Relaxed crystal structures

Pt2CuGa (Fm-3m), relaxed in PBE:
{"group": "Fm-3m", "cell": {"a": 6.126}, "sites": [["Pt", "8c", 0.25, 0.25, 0.25], ["Cu", "4a", 0, 0, 0], ["Ga", "4b", 0.5, 0.5, 0.5]]}

Pt2PdGa (P4/mmm), relaxed in r2SCAN:
{"group": "P4/mmm", "cell": {"a": 3.916, "c": 3.866}, "sites": [["Pt", "2e", 0, 0.5, 0.5], ["Pd", "1c", 0.5, 0.5, 0], ["Ga", "1a", 0, 0, 0]]}

Pt2AuGa (P4/mmm), relaxed in r2SCAN:
{"group": "P4/mmm", "cell": {"a": 2.901, "c": 7.356}, "sites": [["Pt", "2h", 0.5, 0.5, 0.2189], ["Au", "1b", 0, 0, 0.5], ["Ga", "1a", 0, 0, 0]]}

Pt2RhGa (P4/nmm), relaxed in PBE:
{"group": "P4/nmm", "origin": 2, "cell": {"a": 2.837, "c": 14.861}, "sites": [["Rh", "2c", 0.25, 0.25, 0.0579], ["Pt", "2c", 0.25, 0.25, 0.8061], ["Ga", "2c", 0.25, 0.25, 0.3119], ["Pt", "2c", 0.25, 0.25, 0.5724]]}

Pt2AuGa (P4/nmm), relaxed in r2SCAN:
{"group": "P4/nmm", "origin": 2, "cell": {"a": 2.883, "c": 14.9}, "sites": [["Au", "2c", 0.25, 0.25, 0.0701], ["Pt", "2c", 0.25, 0.25, 0.7892], ["Ga", "2c", 0.25, 0.25, 0.3202], ["Pt", "2c", 0.25, 0.25, 0.5704]]}

Pt2GaB (Amm2), relaxed in PBE:
{"group": "Amm2", "cell": {"a": 2.994, "b": 3.362, "c": 10.692}, "sites": [["Ga", "2a", 0, 0, 0], ["B", "2a", 0, 0, 0.2199], ["Pt", "2b", 0.5, 0, 0.3695], ["Pt", "2b", 0.5, 0, 0.6599]]}

Ir2GaB (Amm2), relaxed in r2SCAN:
{"group": "Amm2", "cell": {"a": 2.817, "b": 3.333, "c": 10.578}, "sites": [["Ga", "2a", 0, 0, 0], ["B", "2a", 0, 0, 0.2262], ["Ir", "2b", 0.5, 0, 0.3774], ["Ir", "2b", 0.5, 0, 0.6546]]}

Os2GaB (Amm2), relaxed in r2SCAN:
{"group": "Amm2", "cell": {"a": 3.035, "b": 2.948, "c": 10.819}, "sites": [["Ga", "2a", 0, 0, 0], ["B", "2a", 0, 0, 0.2302], ["Os", "2b", 0.5, 0, 0.3711], ["Os", "2b", 0.5, 0, 0.6541]]}

Pt2AuGa (P2/m), relaxed in r2SCAN:
{"group": "P2/m", "cell": {"a": 4.804, "b": 2.907, "c": 9.238, "beta": 105.03}, "sites": [["Ga", "2m", 0.2897, 0, 0.1377], ["Au", "2m", 0.7664, 0, 0.3699], ["Pt", "2n", 0.7809, 0.5, 0.0964], ["Pt", "2n", 0.2618, 0.5, 0.3597]]}

Pt2IrGa (P4/nmm), relaxed in r2SCAN:
{"group": "P4/nmm", "origin": 2, "cell": {"a": 2.802, "c": 14.943}, "sites": [["Ir", "2c", 0.25, 0.25, 0.0578], ["Pt", "2c", 0.25, 0.25, 0.8045], ["Ga", "2c", 0.25, 0.25, 0.3134], ["Pt", "2c", 0.25, 0.25, 0.5723]]}

Pt2NiGa (P4/mmm), no spin, relaxed in r2SCAN:
{"group": "P4/mmm", "cell": {"a": 3.892, "c": 3.615}, "sites": [["Pt", "2e", 0, 0.5, 0.5], ["Ni", "1c", 0.5, 0.5, 0], ["Ga", "1a", 0, 0, 0]]}
